Relaxed structures from a DFT study of Rh on Cu's site at the 1/2⟨110⟩ edge dislocation in Cu (Fm-3m)

They can include metastable forms and reference structures, such as a clean host or a free molecule. Learned potentials proposed many of the starting structures, and made any amorphous part.

The defect in the dipole's cell (Cu743Rh), relaxed in PBEsol with the first 500 atoms held:
744
Lattice="39.2928 0 0 0.0652 24.6673 2.1821 0 0 8.7284" pbc="T T T"
Cu 5.089 1.185 0.643
Cu 7.713 1.241 0.63
Cu 12.999 1.242 0.629
Cu 15.63 1.194 0.639
Cu 10.354 1.254 0.627
Cu 18.799 7.198 0.646
Cu 26.096 0.787 0.714
Cu 28.706 0.751 0.716
Cu 31.32 0.75 0.717
Cu 33.928 0.782 0.716
Cu 23.487 0.863 0.704
Cu 36.534 0.855 0.705
Cu 20.872 0.974 0.684
Cu 39.145 0.963 0.687
Cu 2.47 1.083 0.664
Cu 18.251 1.096 0.66
Cu 4.413 7.314 0.707
Cu 16.393 7.328 0.745
Cu 6.801 7.376 0.841
Cu 14.007 7.36 0.882
Cu 9.194 7.347 0.952
Cu 11.606 7.337 0.968
Cu 11.69 3.262 1.247
Cu 1.09 3.043 1.344
Cu 19.637 3.057 1.338
Cu 3.714 3.163 1.313
Cu 6.355 3.248 1.277
Cu 14.358 3.248 1.267
Cu 17.007 3.177 1.303
Cu 9.016 3.266 1.251
Cu 35.009 8.998 1.342
Cu 27.433 2.8 1.384
Cu 30.016 2.782 1.385
Cu 32.599 2.797 1.386
Cu 35.184 2.846 1.381
Cu 22.25 2.94 1.364
Cu 24.846 2.852 1.379
Cu 37.776 2.931 1.367
Cu 37.483 9.075 1.36
Cu 0.648 9.191 1.385
Cu 3.089 9.328 1.43
Cu 37.361 15.303 1.44
Cu 5.526 9.432 1.498
Cu 15.269 9.433 1.52
Cu 0.508 15.44 1.487
Cu 2.964 15.559 1.514
Cu 5.437 15.64 1.531
Cu 7.921 15.679 1.546
Cu 12.893 15.679 1.548
Cu 10.399 9.442 1.607
Cu 12.832 9.444 1.587
Cu 7.966 9.455 1.571
Cu 10.407 15.689 1.554
Cu 10.356 5.27 1.825
Cu 13.034 5.269 1.841
Cu 4.961 5.233 1.935
Cu 15.742 5.24 1.909
Cu 7.671 5.276 1.856
Cu 21.044 5.02 2.031
Cu 38.989 5.01 2.039
Cu 2.3 5.124 2.001
Cu 18.425 5.138 1.986
Cu 28.745 4.833 2.072
Cu 31.298 4.831 2.073
Cu 23.625 4.925 2.056
Cu 26.189 4.862 2.068
Cu 33.853 4.858 2.071
Cu 36.414 4.918 2.061
Cu 36.209 11.102 2.103
Cu 38.665 11.208 2.132
Cu 1.818 11.341 2.164
Cu 4.266 11.46 2.203
Cu 6.72 11.522 2.248
Cu 36.041 17.319 2.158
Cu 38.456 17.451 2.243
Cu 32.718 23.4 2.246
Cu 35.344 23.451 2.234
Cu 37.963 23.549 2.213
Cu 1.288 23.669 2.191
Cu 19.561 23.681 2.189
Cu 3.9 23.779 2.171
Cu 16.947 23.789 2.17
Cu 6.506 23.856 2.16
Cu 9.114 23.892 2.158
Cu 11.727 23.894 2.159
Cu 14.338 23.862 2.16
Cu 9.175 11.532 2.286
Cu 11.625 11.528 2.291
Cu 14.078 11.518 2.26
Cu 1.626 17.575 2.27
Cu 4.123 17.67 2.273
Cu 6.636 17.729 2.274
Cu 14.188 17.732 2.275
Cu 9.154 17.755 2.276
Cu 11.671 17.755 2.277
Cu 3.779 1.138 2.835
Cu 6.399 1.22 2.817
Cu 14.316 1.224 2.814
Cu 16.941 1.15 2.831
Cu 9.031 1.251 2.81
Cu 11.678 1.251 2.809
Cu 32.547 6.896 2.782
Cu 35.064 6.934 2.784
Cu 37.572 7.008 2.784
Cu 0.765 7.115 2.794
Cu 3.209 7.248 2.841
Cu 30.013 0.746 2.898
Cu 24.791 0.82 2.893
Cu 27.4 0.765 2.898
Cu 32.625 0.761 2.899
Cu 35.231 0.814 2.894
Cu 22.18 0.915 2.877
Cu 37.838 0.906 2.879
Cu 1.16 1.023 2.858
Cu 19.562 1.036 2.854
Cu 17.591 7.269 2.869
Cu 37.408 13.226 2.871
Cu 0.561 13.357 2.907
Cu 3.01 13.484 2.937
Cu 5.608 7.36 2.953
Cu 15.2 7.36 2.996
Cu 5.47 13.57 2.965
Cu 7.936 13.607 2.993
Cu 10.403 13.612 3.007
Cu 12.869 13.604 2.997
Cu 0.148 19.567 3.039
Cu 2.738 19.674 3.008
Cu 5.306 19.753 2.991
Cu 7.864 19.8 2.985
Cu 10.417 19.815 2.985
Cu 12.971 19.803 2.987
Cu 15.529 19.76 2.993
Cu 12.81 7.347 3.118
Cu 7.995 7.365 3.088
Cu 36.807 19.45 3.092
Cu 10.399 7.336 3.155
Cu 7.683 3.263 3.444
Cu 10.353 3.264 3.428
Cu 13.026 3.259 3.437
Cu 20.946 2.996 3.534
Cu 39.077 2.984 3.539
Cu 2.4 3.104 3.512
Cu 18.324 3.12 3.504
Cu 5.032 3.214 3.477
Cu 15.685 3.222 3.467
Cu 33.767 8.975 3.517
Cu 36.248 9.031 3.533
Cu 26.14 2.821 3.565
Cu 28.725 2.787 3.567
Cu 31.308 2.786 3.568
Cu 33.891 2.817 3.567
Cu 23.549 2.892 3.555
Cu 36.479 2.884 3.558
Cu 38.715 9.129 3.553
Cu 1.87 9.259 3.587
Cu 4.307 9.389 3.643
Cu 36.143 15.245 3.589
Cu 38.58 15.371 3.648
Cu 14.05 9.445 3.74
Cu 16.489 9.4 3.664
Cu 6.747 9.452 3.719
Cu 1.733 15.503 3.684
Cu 4.199 15.605 3.705
Cu 6.678 15.664 3.721
Cu 9.164 15.687 3.733
Cu 11.65 15.686 3.735
Cu 14.135 15.665 3.723
Cu 38.032 21.527 3.731
Cu 1.356 21.648 3.703
Cu 3.956 21.751 3.683
Cu 6.545 21.821 3.673
Cu 14.296 21.827 3.674
Cu 16.885 21.76 3.683
Cu 9.128 21.856 3.671
Cu 11.711 21.858 3.672
Cu 9.183 9.448 3.778
Cu 11.615 9.441 3.786
Cu 35.399 21.422 3.766
Cu 9.018 5.274 4.016
Cu 11.693 5.269 4.009
Cu 17.093 5.196 4.133
Cu 6.315 5.265 4.074
Cu 14.385 5.262 4.051
Cu 24.909 4.889 4.246
Cu 35.132 4.884 4.25
Cu 22.338 4.968 4.228
Cu 37.699 4.961 4.234
Cu 0.993 5.065 4.204
Cu 19.741 5.077 4.194
Cu 3.622 5.183 4.154
Cu 27.468 4.844 4.253
Cu 30.021 4.828 4.255
Cu 32.575 4.841 4.255
Cu 34.978 11.068 4.271
Cu 37.438 11.149 4.3
Cu 0.595 11.273 4.329
Cu 5.203 23.822 4.347
Cu 15.642 23.831 4.346
Cu 7.809 23.879 4.34
Cu 10.42 23.897 4.341
Cu 13.033 23.882 4.341
Cu 3.041 11.406 4.365
Cu 5.492 11.499 4.407
Cu 15.305 11.501 4.418
Cu 37.243 17.382 4.391
Cu 0.389 17.517 4.444
Cu 31.399 23.391 4.43
Cu 34.033 23.419 4.424
Cu 36.653 23.495 4.406
Cu 39.272 23.609 4.384
Cu 2.595 23.727 4.363
Cu 18.253 23.739 4.361
Cu 7.948 11.531 4.452
Cu 10.4 11.53 4.475
Cu 12.851 11.526 4.461
Cu 2.872 17.626 4.455
Cu 5.379 17.704 4.455
Cu 7.895 17.745 4.457
Cu 12.93 17.747 4.459
Cu 10.413 17.758 4.459
Cu 20.872 0.974 5.048
Cu 2.47 1.083 5.029
Cu 18.251 1.096 5.024
Cu 5.089 1.185 5.007
Cu 7.713 1.241 4.994
Cu 12.999 1.242 4.993
Cu 15.63 1.194 5.003
Cu 10.354 1.254 4.991
Cu 31.288 6.888 4.963
Cu 33.806 6.911 4.966
Cu 36.32 6.966 4.966
Cu 38.819 7.058 4.969
Cu 1.993 7.179 4.992
Cu 18.799 7.198 5.011
Cu 36.183 13.174 5.033
Cu 26.096 0.787 5.079
Cu 28.706 0.751 5.08
Cu 31.32 0.75 5.081
Cu 33.928 0.782 5.08
Cu 23.487 0.863 5.068
Cu 36.534 0.855 5.07
Cu 39.145 0.963 5.051
Cu 4.413 7.314 5.071
Cu 16.393 7.328 5.109
Cu 38.631 13.289 5.072
Cu 1.784 13.423 5.105
Cu 4.239 13.533 5.133
Cu 6.801 7.376 5.206
Cu 14.007 7.36 5.246
Cu 6.703 13.594 5.162
Cu 9.17 13.612 5.185
Cu 11.636 13.61 5.187
Cu 14.101 13.593 5.167
Cu 38.132 19.508 5.243
Cu 1.447 19.623 5.204
Cu 4.023 19.717 5.18
Cu 6.586 19.781 5.169
Cu 9.141 19.811 5.166
Cu 11.694 19.812 5.167
Cu 14.249 19.785 5.171
Cu 9.194 7.347 5.316
Cu 11.606 7.337 5.332
Cu 35.464 19.403 5.313
Cu 6.355 3.248 5.641
Cu 14.358 3.248 5.632
Cu 9.016 3.266 5.615
Cu 11.69 3.262 5.612
Cu 27.433 2.8 5.749
Cu 35.184 2.846 5.746
Cu 22.25 2.94 5.728
Cu 24.846 2.852 5.743
Cu 37.776 2.931 5.731
Cu 1.09 3.043 5.708
Cu 19.637 3.057 5.702
Cu 3.714 3.163 5.677
Cu 17.007 3.177 5.668
Cu 35.009 8.998 5.707
Cu 37.483 9.075 5.724
Cu 30.016 2.782 5.75
Cu 32.599 2.797 5.75
Cu 0.648 9.191 5.75
Cu 3.089 9.328 5.794
Cu 37.361 15.303 5.804
Cu 5.526 9.432 5.862
Cu 15.269 9.433 5.884
Cu 7.966 9.455 5.936
Cu 0.508 15.44 5.851
Cu 2.964 15.559 5.878
Cu 5.437 15.64 5.896
Cu 7.921 15.679 5.91
Cu 10.407 15.689 5.918
Cu 12.893 15.679 5.912
Cu 36.717 21.469 5.93
Cu 39.343 21.589 5.898
Cu 2.658 21.703 5.874
Cu 5.251 21.791 5.859
Cu 7.837 21.843 5.854
Cu 13.003 21.847 5.855
Cu 15.589 21.798 5.86
Cu 10.42 21.861 5.854
Cu 10.399 9.442 5.971
Cu 12.832 9.444 5.951
Cu 34.075 21.391 5.966
Cu 7.671 5.276 6.22
Cu 10.356 5.27 6.189
Cu 13.034 5.268 6.205
Cu 18.425 5.138 6.35
Cu 4.961 5.233 6.299
Cu 15.742 5.24 6.273
Cu 28.745 4.833 6.436
Cu 31.298 4.831 6.437
Cu 23.625 4.925 6.421
Cu 26.189 4.862 6.432
Cu 33.853 4.858 6.435
Cu 36.414 4.918 6.425
Cu 21.044 5.02 6.395
Cu 38.989 5.01 6.403
Cu 2.3 5.124 6.365
Cu 36.209 11.102 6.468
Cu 38.665 11.208 6.496
Cu 1.818 11.341 6.528
Cu 36.041 17.319 6.522
Cu 3.9 23.779 6.536
Cu 16.947 23.789 6.534
Cu 6.506 23.856 6.524
Cu 9.114 23.892 6.523
Cu 11.727 23.894 6.523
Cu 14.338 23.862 6.525
Cu 4.266 11.46 6.567
Cu 6.72 11.522 6.612
Cu 9.175 11.532 6.65
Cu 14.078 11.518 6.624
Cu 38.456 17.451 6.607
Cu 1.626 17.575 6.634
Cu 4.123 17.67 6.637
Cu 6.636 17.729 6.638
Cu 14.188 17.732 6.639
Cu 9.154 17.755 6.641
Cu 11.671 17.755 6.642
Cu 32.718 23.4 6.61
Cu 35.344 23.451 6.598
Cu 37.963 23.549 6.577
Cu 1.288 23.669 6.555
Cu 19.561 23.681 6.553
Cu 11.625 11.528 6.655
Cu 32.547 6.896 7.146
Cu 35.064 6.934 7.148
Cu 37.572 7.008 7.148
Cu 22.18 0.915 7.241
Cu 37.838 0.906 7.243
Cu 1.16 1.023 7.222
Cu 19.562 1.036 7.218
Cu 3.779 1.138 7.199
Cu 6.399 1.22 7.181
Cu 14.316 1.224 7.178
Cu 16.941 1.15 7.195
Cu 9.031 1.251 7.173
Cu 11.678 1.251 7.173
Cu 0.765 7.115 7.157
Cu 3.209 7.248 7.204
Cu 17.591 7.269 7.233
Cu 37.408 13.226 7.235
Cu 30.013 0.746 7.262
Cu 24.791 0.82 7.256
Cu 27.4 0.765 7.262
Cu 32.625 0.761 7.263
Cu 35.231 0.814 7.258
Cu 5.608 7.36 7.316
Cu 0.561 13.357 7.271
Cu 3.01 13.484 7.302
Cu 5.47 13.57 7.33
Cu 7.864 19.8 7.349
Cu 10.417 19.815 7.349
Cu 15.2 7.36 7.36
Cu 7.936 13.607 7.357
Cu 10.403 13.612 7.371
Cu 12.869 13.604 7.362
Cu 0.148 19.567 7.403
Cu 2.738 19.674 7.372
Cu 5.306 19.753 7.355
Cu 12.971 19.803 7.351
Cu 15.529 19.76 7.357
Cu 10.399 7.336 7.519
Cu 12.809 7.347 7.482
Cu 7.995 7.365 7.452
Cu 36.807 19.45 7.456
Cu 5.032 3.214 7.841
Cu 15.685 3.222 7.83
Cu 7.683 3.263 7.808
Cu 10.353 3.264 7.792
Cu 13.026 3.259 7.801
Cu 26.14 2.821 7.929
Cu 28.725 2.787 7.931
Cu 31.308 2.786 7.932
Cu 33.891 2.817 7.931
Cu 23.549 2.892 7.919
Cu 36.479 2.884 7.921
Cu 20.946 2.996 7.898
Cu 39.077 2.984 7.902
Cu 2.4 3.104 7.875
Cu 18.324 3.12 7.868
Cu 33.767 8.975 7.881
Cu 36.248 9.031 7.896
Cu 38.715 9.129 7.917
Cu 1.87 9.259 7.951
Cu 4.307 9.389 8.007
Cu 16.489 9.4 8.028
Cu 36.143 15.245 7.954
Cu 38.58 15.371 8.013
Cu 1.733 15.503 8.049
Cu 3.956 21.751 8.048
Cu 6.545 21.821 8.037
Cu 14.296 21.827 8.038
Cu 16.885 21.76 8.048
Cu 9.128 21.856 8.036
Cu 11.711 21.858 8.036
Cu 9.183 9.448 8.142
Cu 14.05 9.445 8.104
Cu 6.747 9.452 8.083
Cu 4.199 15.605 8.07
Cu 6.678 15.664 8.086
Cu 9.164 15.687 8.098
Cu 11.65 15.686 8.099
Cu 14.135 15.665 8.088
Cu 35.399 21.422 8.13
Cu 38.032 21.527 8.095
Cu 1.356 21.648 8.067
Cu 11.615 9.441 8.15
Cu 6.315 5.265 8.438
Cu 9.018 5.274 8.38
Cu 11.693 5.269 8.373
Cu 14.385 5.262 8.414
Cu 3.622 5.183 8.518
Cu 17.093 5.196 8.497
Cu 27.468 4.844 8.616
Cu 30.021 4.828 8.618
Cu 32.575 4.841 8.619
Cu 24.909 4.889 8.609
Cu 35.132 4.884 8.613
Cu 22.338 4.968 8.592
Cu 37.699 4.961 8.597
Cu 0.993 5.065 8.568
Cu 19.741 5.077 8.558
Cu 34.978 11.068 8.635
Cu 37.438 11.149 8.663
Cu 0.595 11.273 8.693
Cu 3.041 11.406 8.729
Cu 39.272 23.609 8.749
Cu 2.595 23.727 8.727
Cu 18.253 23.739 8.725
Cu 5.203 23.822 8.711
Cu 15.642 23.831 8.711
Cu 7.809 23.879 8.705
Cu 10.42 23.897 8.706
Cu 13.033 23.882 8.706
Cu 5.492 11.499 8.771
Cu 7.948 11.531 8.816
Cu 10.4 11.53 8.839
Cu 12.851 11.526 8.825
Cu 15.305 11.501 8.782
Cu 37.243 17.382 8.756
Cu 0.389 17.517 8.809
Cu 2.872 17.626 8.82
Cu 5.379 17.704 8.82
Cu 7.895 17.745 8.822
Cu 12.93 17.747 8.823
Cu 10.413 17.758 8.824
Cu 31.399 23.391 8.795
Cu 34.033 23.419 8.789
Cu 36.653 23.495 8.771
Cu 31.288 6.888 9.327
Cu 33.806 6.911 9.329
Cu 36.32 6.966 9.33
Cu 38.819 7.058 9.332
Cu 1.993 7.179 9.356
Cu 36.183 13.174 9.398
Cu 38.631 13.289 9.437
Cu 1.784 13.423 9.47
Cu 4.239 13.533 9.498
Cu 6.703 13.594 9.527
Cu 9.17 13.612 9.549
Cu 14.101 13.593 9.532
Cu 4.023 19.717 9.545
Cu 6.586 19.781 9.534
Cu 9.141 19.811 9.531
Cu 11.694 19.812 9.532
Cu 14.249 19.785 9.536
Cu 11.636 13.61 9.552
Cu 38.132 19.508 9.608
Cu 1.447 19.623 9.568
Cu 35.464 19.403 9.677
Cu 2.658 21.703 10.239
Cu 5.251 21.791 10.224
Cu 7.837 21.843 10.218
Cu 13.003 21.847 10.22
Cu 15.589 21.798 10.224
Cu 10.42 21.861 10.219
Cu 34.075 21.391 10.331
Cu 36.717 21.469 10.295
Cu 39.343 21.589 10.263
Cu 25.07 8.999 1.347
Cu 27.553 8.962 1.329
Cu 30.038 8.955 1.322
Cu 32.525 8.962 1.328
Cu 22.598 9.08 1.367
Cu 20.146 9.207 1.397
Cu 17.708 9.345 1.448
Rh 25.176 15.216 1.363
Cu 34.927 15.206 1.37
Cu 22.694 15.314 1.436
Cu 20.28 15.45 1.481
Cu 15.371 15.644 1.532
Cu 17.836 15.568 1.511
Cu 28.854 17.311 1.912
Cu 31.263 17.301 1.919
Cu 26.457 17.312 2.007
Cu 33.656 17.269 2.021
Cu 26.347 11.044 2.079
Cu 28.812 11.034 2.054
Cu 31.278 11.031 2.054
Cu 33.745 11.046 2.075
Cu 23.881 11.101 2.109
Cu 21.429 11.22 2.136
Cu 24.049 17.358 2.148
Cu 18.981 11.356 2.171
Cu 16.532 11.468 2.212
Cu 21.641 17.463 2.234
Cu 27.433 23.407 2.246
Cu 30.079 23.393 2.25
Cu 24.802 23.46 2.235
Cu 22.18 23.56 2.212
Cu 19.188 17.587 2.268
Cu 16.697 17.678 2.273
Cu 24.998 6.938 2.785
Cu 27.513 6.898 2.782
Cu 30.03 6.885 2.78
Cu 22.494 7.015 2.788
Cu 20.019 7.129 2.805
Cu 25.142 13.123 2.843
Cu 27.598 13.12 2.784
Cu 30.05 13.115 2.764
Cu 32.501 13.112 2.784
Cu 34.957 13.138 2.828
Cu 22.69 13.237 2.871
Cu 20.242 13.369 2.905
Cu 17.793 13.494 2.936
Cu 15.333 13.572 2.969
Cu 20.69 19.58 3.043
Cu 18.098 19.685 3.01
Cu 23.328 19.473 3.104
Cu 26.044 19.398 3.188
Cu 28.733 19.376 3.227
Cu 31.409 19.371 3.226
Cu 34.109 19.376 3.174
Cu 23.833 9.035 3.539
Cu 26.311 8.978 3.521
Cu 28.795 8.958 3.506
Cu 31.281 8.956 3.506
Cu 26.416 15.199 3.539
Cu 28.844 15.204 3.46
Cu 31.273 15.198 3.46
Cu 33.705 15.19 3.514
Cu 21.37 9.141 3.561
Cu 18.926 9.277 3.601
Cu 23.946 15.257 3.6
Cu 21.51 15.382 3.643
Cu 19.07 15.514 3.681
Cu 16.609 15.612 3.705
Cu 22.103 21.543 3.735
Cu 19.486 21.66 3.704
Cu 24.745 21.434 3.77
Cu 27.407 21.394 3.802
Cu 30.075 21.38 3.811
Cu 32.746 21.38 3.798
Cu 27.649 17.298 4.132
Cu 30.056 17.309 4.086
Cu 32.462 17.284 4.142
Cu 27.578 11.042 4.245
Cu 30.045 11.032 4.232
Cu 32.512 11.035 4.244
Cu 25.113 11.07 4.279
Cu 22.655 11.161 4.303
Cu 20.204 11.287 4.334
Cu 25.255 17.291 4.254
Cu 34.848 17.278 4.274
Cu 17.757 11.419 4.372
Cu 22.856 17.396 4.378
Cu 20.423 17.528 4.439
Cu 26.116 23.428 4.423
Cu 28.755 23.397 4.432
Cu 23.492 23.505 4.407
Cu 20.869 23.622 4.384
Cu 17.946 17.637 4.454
Cu 15.443 17.71 4.456
Cu 26.255 6.914 4.966
Cu 28.771 6.89 4.963
Cu 23.744 6.972 4.968
Cu 21.252 7.069 4.975
Cu 26.372 13.124 4.995
Cu 28.825 13.116 4.95
Cu 31.276 13.111 4.952
Cu 33.729 13.119 4.986
Cu 23.914 13.182 5.038
Cu 21.464 13.299 5.068
Cu 19.017 13.435 5.103
Cu 16.563 13.539 5.135
Cu 19.39 19.636 5.207
Cu 16.811 19.728 5.182
Cu 24.682 19.412 5.321
Cu 22.002 19.521 5.252
Cu 27.395 19.38 5.393
Cu 30.073 19.375 5.415
Cu 32.754 19.368 5.389
Cu 30.057 15.203 5.633
Cu 25.071 9.002 5.712
Cu 27.552 8.968 5.693
Cu 30.039 8.954 5.686
Cu 32.525 8.961 5.692
Cu 22.6 9.086 5.73
Cu 25.18 15.216 5.727
Cu 27.627 15.199 5.666
Cu 32.488 15.19 5.662
Cu 34.925 15.206 5.734
Cu 20.145 9.206 5.76
Cu 17.707 9.344 5.811
Cu 22.731 15.311 5.79
Cu 20.295 15.45 5.845
Cu 15.374 15.644 5.897
Cu 17.843 15.568 5.875
Cu 23.424 21.477 5.933
Cu 20.793 21.6 5.901
Cu 18.183 21.715 5.875
Cu 26.071 21.404 5.966
Cu 28.739 21.383 5.992
Cu 31.413 21.379 5.99
Cu 28.849 17.306 6.278
Cu 31.261 17.3 6.282
Cu 28.814 11.033 6.417
Cu 31.279 11.03 6.417
Cu 33.745 11.046 6.439
Cu 26.346 11.052 6.444
Cu 26.449 17.289 6.365
Cu 33.655 17.269 6.386
Cu 23.882 11.11 6.474
Cu 21.425 11.217 6.499
Cu 18.98 11.355 6.533
Cu 24.058 17.327 6.497
Cu 16.532 11.468 6.576
Cu 21.648 17.459 6.599
Cu 19.191 17.586 6.631
Cu 16.698 17.678 6.638
Cu 27.432 23.407 6.61
Cu 30.077 23.391 6.613
Cu 24.803 23.459 6.599
Cu 22.181 23.559 6.577
Cu 24.998 6.937 7.149
Cu 27.513 6.898 7.145
Cu 30.03 6.885 7.144
Cu 27.603 13.115 7.147
Cu 30.053 13.113 7.128
Cu 32.504 13.111 7.148
Cu 22.494 7.016 7.151
Cu 20.019 7.129 7.168
Cu 25.142 13.146 7.195
Cu 34.957 13.138 7.192
Cu 22.683 13.23 7.232
Cu 20.239 13.367 7.267
Cu 17.79 13.493 7.301
Cu 15.332 13.572 7.333
Cu 20.693 19.578 7.409
Cu 18.098 19.685 7.375
Cu 26.041 19.396 7.54
Cu 34.108 19.375 7.537
Cu 23.339 19.456 7.466
Cu 28.735 19.376 7.592
Cu 31.411 19.371 7.59
Cu 28.846 15.202 7.821
Cu 31.273 15.197 7.821
Cu 23.832 9.033 7.902
Cu 26.311 8.976 7.883
Cu 28.797 8.954 7.87
Cu 31.282 8.955 7.87
Cu 21.368 9.137 7.925
Cu 26.412 15.202 7.854
Cu 33.706 15.19 7.877
Cu 23.941 15.252 7.915
Cu 18.925 9.277 7.965
Cu 21.51 15.378 8.003
Cu 19.069 15.513 8.042
Cu 16.61 15.611 8.068
Cu 24.745 21.433 8.133
Cu 22.108 21.536 8.097
Cu 19.487 21.659 8.068
Cu 27.404 21.391 8.165
Cu 30.076 21.381 8.175
Cu 32.747 21.38 8.163
Cu 30.056 17.308 8.448
Cu 27.648 17.297 8.493
Cu 32.461 17.282 8.507
Cu 27.583 11.032 8.608
Cu 30.047 11.029 8.596
Cu 32.512 11.035 8.609
Cu 25.113 11.064 8.637
Cu 25.256 17.314 8.605
Cu 34.848 17.278 8.638
Cu 22.649 11.149 8.666
Cu 20.202 11.285 8.698
Cu 17.757 11.418 8.736
Cu 22.86 17.382 8.741
Cu 20.87 23.62 8.747
Cu 20.426 17.525 8.803
Cu 17.948 17.636 8.818
Cu 15.444 17.71 8.82
Cu 26.115 23.427 8.788
Cu 28.754 23.396 8.795
Cu 23.491 23.504 8.77
Cu 26.255 6.913 9.33
Cu 28.771 6.888 9.327
Cu 23.744 6.971 9.332
Cu 21.252 7.067 9.339
Cu 26.384 13.099 9.344
Cu 28.832 13.112 9.316
Cu 31.279 13.111 9.315
Cu 33.73 13.119 9.351
Cu 23.901 13.152 9.389
Cu 21.458 13.295 9.434
Cu 19.015 13.434 9.466
Cu 16.562 13.539 9.5
Cu 16.812 19.727 9.547
Cu 22.009 19.515 9.614
Cu 19.391 19.635 9.57
Cu 24.688 19.423 9.689
Cu 27.4 19.387 9.757
Cu 30.073 19.376 9.777
Cu 32.754 19.368 9.754
Cu 27.657 15.201 10.022
Cu 30.069 15.203 9.998
Cu 32.493 15.19 10.027
Cu 18.184 21.714 10.238
Cu 26.073 21.405 10.334
Cu 23.423 21.481 10.297
Cu 20.795 21.598 10.263
Cu 28.743 21.389 10.356
Cu 31.412 21.379 10.354
